Relaxed crystal structures

CsBrF2 (P4/mmm), relaxed in HSE06:
{"group": "P4/mmm", "cell": {"a": 4.074, "c": 6.661}, "sites": [["Cs", "1a", 0, 0, 0], ["Br", "1d", 0.5, 0.5, 0.5], ["F", "2h", 0.5, 0.5, 0.2053]]}

CsClF2 (R-3m), relaxed in HSE06:
{"group": "R-3m", "cell": {"a": 4.958, "c": 17.506}, "sites": [["Cs", "3b", 0, 0, 0.5], ["Cl", "3a", 0, 0, 0], ["F", "6c", 0, 0, 0.1054]]}

CsClF4 (I4/mcm), relaxed in HSE06:
{"group": "I4/mcm", "cell": {"a": 6.774, "c": 11.661}, "sites": [["Cs", "4a", 0, 0, 0.25], ["Cl", "4d", 0, 0.5, 0], ["F", "16l", 0.1322, 0.6322, 0.1084]]}

CsClF4 (Cmmm), relaxed in HSE06:
{"group": "Cmmm", "cell": {"a": 7.777, "b": 5.58, "c": 5.787}, "sites": [["Cs", "2c", 0.5, 0, 0.5], ["Cl", "2a", 0, 0, 0], ["F", "8o", 0.1603, 0, 0.2207]]}

CsClF4 (C2/m), relaxed in HSE06:
{"group": "C2/m", "cell": {"a": 7.433, "b": 5.754, "c": 5.787, "beta": 93.53}, "sites": [["Cs", "2a", 0, 0, 0], ["Cl", "2d", 0, 0.5, 0.5], ["F", "4i", 0.2908, 0, 0.6343], ["F", "4i", 0.3846, 0, 0.2184]]}

CsBrF4 (C2/m), relaxed in HSE06:
{"group": "C2/m", "cell": {"a": 7.412, "b": 5.794, "c": 6.03, "beta": 92.99}, "sites": [["Cs", "2a", 0, 0, 0], ["Br", "2d", 0, 0.5, 0.5], ["F", "4i", 0.2758, 0, 0.6341], ["F", "4i", 0.3825, 0, 0.2127]]}

CsCl2F7 (C2/m), relaxed in HSE06:
{"group": "C2/m", "cell": {"a": 11.316, "b": 6.227, "c": 7.744, "beta": 118.23}, "sites": [["Cs", "2c", 0, 0, 0.5], ["Cl", "4i", 0.2066, 0, 0.1428], ["F", "2a", 0, 0, 0], ["F", "4i", 0.3727, 0, 0.2574], ["F", "4i", 0.2147, 0, 0.3751], ["F", "4i", 0.2122, 0, 0.9214]]}

CsKCl2F4 (R-3m), relaxed in HSE06:
{"group": "R-3m", "cell": {"a": 4.636, "c": 35.195}, "sites": [["Cs", "3a", 0, 0, 0], ["K", "3b", 0, 0, 0.5], ["Cl", "6c", 0, 0, 0.2429], ["F", "6c", 0, 0, 0.2958], ["F", "6c", 0, 0, 0.1908]]}

Cs2RbCl3F12 (C2/m), relaxed in HSE06:
{"group": "C2/m", "cell": {"a": 7.222, "b": 5.721, "c": 17.32, "beta": 93.58}, "sites": [["Rb", "2a", 0, 0, 0], ["Cs", "4i", -0.0019, 0, 0.3306], ["Cl", "4i", 0.4943, 0, 0.16], ["Cl", "2d", 0, 0.5, 0.5], ["F", "4i", 0.277, 0, 0.2029], ["F", "4i", 0.7124, 0, 0.1167], ["F", "4i", 0.3783, 0, 0.0658], ["F", "4i", 0.6089, 0, 0.2554], ["F", "4i", 0.28, 0, 0.541], ["F", "4i", 0.3899, 0, 0.4042]]}

CsClF2 (R-3m), relaxed in HSE06:
{"group": "R-3m", "cell": {"a": 5.722, "c": 9.84}, "sites": [["Cs", "3b", 0, 0, 0.5], ["Cl", "3a", 0, 0, 0], ["F", "6c", 0, 0, 0.1868]]}

CsClF2 (Pnma), relaxed in HSE06:
{"group": "Pnma", "cell": {"a": 8.605, "b": 6.194, "c": 7.555}, "sites": [["Cs", "4c", 0.8296, 0.25, 0.4505], ["Cl", "4c", 0.3677, 0.25, 0.5593], ["F", "4c", 0.1872, 0.25, 0.4144], ["F", "4c", 0.5358, 0.25, 0.6991]]}

CsClF2 (P63/mmc), relaxed in HSE06:
{"group": "P6_3/mmc", "cell": {"a": 4.943, "c": 11.732}, "sites": [["Cs", "2a", 0, 0, 0], ["Cl", "2c", "1/3", "2/3", 0.25], ["F", "4f", "1/3", "2/3", 0.0928]]}
